Relaxed surfaces of Ni3Al4Cu2Ge2 (P-3m1)

Miller indices refer to the conventional cell with roughly a = 4.1 Å, c = 10.0 Å. A slab's termination, or an adsorbate's site, needn't be the most stable one. Unless it was free, the lattice is the bulk crystal's, which may come from another functional.

A (0001) slab (4 Al, 2 Cu, 2 Ge and 3 Ni atoms), relaxed in r2SCAN:
11
Lattice="4.1248 0 0 -2.0624 3.5722 0 0 0 22.4316" pbc="T T F"
Ge 0 2.381 7.058
Cu 2.062 1.191 7.85
Al 0 0 8.712
Ni 0 2.381 9.602
Al 2.062 1.191 10.399
Ni 0 0 11.216
Al 0 2.381 12.032
Ni 2.062 1.191 12.83
Al 0 0 13.72
Cu 0 2.381 14.582
Ge 2.062 1.191 15.373

A (0001) slab with Cl added as an adsorbate (12 Al, 1 Cl, 6 Cu, 6 Ge and 9 Ni atoms), relaxed in r2SCAN with the first 18 atoms held:
34
Lattice="0 7.1444 0 -6.1873 3.5722 0 0 0 22.4316" pbc="T T F"
Ge -4.125 2.381 5.808
Ge 0 2.381 5.808
Ge -2.062 5.954 5.808
Cu -2.062 1.191 6.6
Cu -4.125 4.763 6.6
Cu 0 4.763 6.6
Al 0 0 7.462
Al -2.062 3.572 7.462
Al -4.125 7.144 7.462
Ni -4.125 2.381 8.352
Ni 0 2.381 8.352
Ni -2.062 5.954 8.352
Al -2.062 1.191 9.149
Al -4.125 4.763 9.149
Al 0 4.763 9.149
Ni 0 0 9.966
Ni -2.062 3.572 9.966
Ni -4.125 7.144 9.966
Al -0.004 2.384 10.764
Al -2.058 5.956 10.764
Al -4.125 9.521 10.764
Ni -4.125 4.763 11.535
Ni -2.062 1.191 11.61
Ni 0 4.763 11.61
Al -2.04 3.56 12.471
Al -0.022 7.132 12.471
Al -4.125 7.17 12.471
Cu -0.007 2.385 13.301
Cu -2.056 5.958 13.301
Cu -4.125 9.518 13.301
Ge -4.125 4.763 14
Ge -2.062 1.191 14.164
Ge 0 4.763 14.164
Cl -4.125 4.763 16.183

A (0001) slab with Cl added as an adsorbate (12 Al, 1 Cl, 6 Cu, 6 Ge and 9 Ni atoms), relaxed in r2SCAN with the first 18 atoms held:
34
Lattice="0 7.1444 0 -6.1873 3.5722 0 0 0 22.4316" pbc="T T F"
Ge -4.125 2.381 5.808
Ge 0 2.381 5.808
Ge -2.062 5.954 5.808
Cu -2.062 1.191 6.6
Cu -4.125 4.763 6.6
Cu 0 4.763 6.6
Al 0 0 7.462
Al -2.062 3.572 7.462
Al -4.125 7.144 7.462
Ni -4.125 2.381 8.352
Ni 0 2.381 8.352
Ni -2.062 5.954 8.352
Al -2.062 1.191 9.149
Al -4.125 4.763 9.149
Al 0 4.763 9.149
Ni 0 0 9.966
Ni -2.062 3.572 9.966
Ni -4.125 7.144 9.966
Al -4.123 2.381 10.777
Al -2.061 5.938 10.784
Al -6.173 5.96 10.784
Ni -2.075 1.198 11.559
Ni -4.125 4.712 11.682
Ni -6.143 8.361 11.682
Al -0.016 0.009 12.416
Al -2.056 3.531 12.422
Al -4.086 7.159 12.422
Cu -4.134 2.387 13.308
Cu -6.132 5.922 13.327
Cu -2.008 5.922 13.327
Ge -1.956 1.129 14.119
Ge -0.128 4.63 14.216
Ge -4.074 4.94 14.216
Cl -4.505 2.601 15.631
